Relaxed crystal structures

CuAl5Te8 (P-42m), relaxed in r2SCAN+rVV10:
{"group": "P-42m", "cell": {"a": 5.928, "c": 12.025}, "sites": [["Cu", "1a", 0, 0, 0], ["Al", "1b", 0.5, 0.5, 0.5], ["Al", "4m", 0, 0.5, 0.244], ["Te", "4n", 0.2341, 0.2341, 0.383], ["Te", "4n", 0.2589, 0.2589, 0.884]]}

Cu4TeS3 (Pmn21), relaxed in r2SCAN+rVV10:
{"group": "Pmn2_1", "cell": {"a": 7.342, "b": 6.326, "c": 6.409}, "sites": [["Cu", "2a", 0, 0.1641, 0], ["Cu", "2a", 0, 0.7943, 0.4585], ["Cu", "4b", 0.2223, 0.6476, 0.9583], ["Te", "2a", 0, 0.1628, 0.6091], ["S", "2a", 0, 0.8291, 0.1142], ["S", "4b", 0.2502, 0.3317, 0.112]]}

CuAl5S8 (F-43m), relaxed in r2SCAN+rVV10:
{"group": "F-43m", "cell": {"a": 9.923}, "sites": [["Cu", "4a", 0, 0, 0], ["Al", "4c", 0.25, 0.25, 0.25], ["Al", "16e", 0.6315, 0.6315, 0.6315], ["S", "16e", 0.3832, 0.3832, 0.3832], ["S", "16e", 0.8685, 0.8685, 0.8685]]}

CuAl2S4 (Fd-3m), relaxed in r2SCAN+rVV10:
{"group": "Fd-3m", "origin": 2, "cell": {"a": 9.865}, "sites": [["Cu", "8a", 0.125, 0.125, 0.125], ["Al", "16d", 0.5, 0.5, 0.5], ["S", "32e", 0.2571, 0.2571, 0.2571]]}

Al2TeS2 (I41md), relaxed in r2SCAN+rVV10:
{"group": "I4_1md", "cell": {"a": 7.062, "c": 10.089}, "sites": [["Al", "8b", 0, 0.2176, 0], ["Te", "4a", 0, 0, 0.5902], ["S", "8b", 0, 0.2596, 0.2233]]}
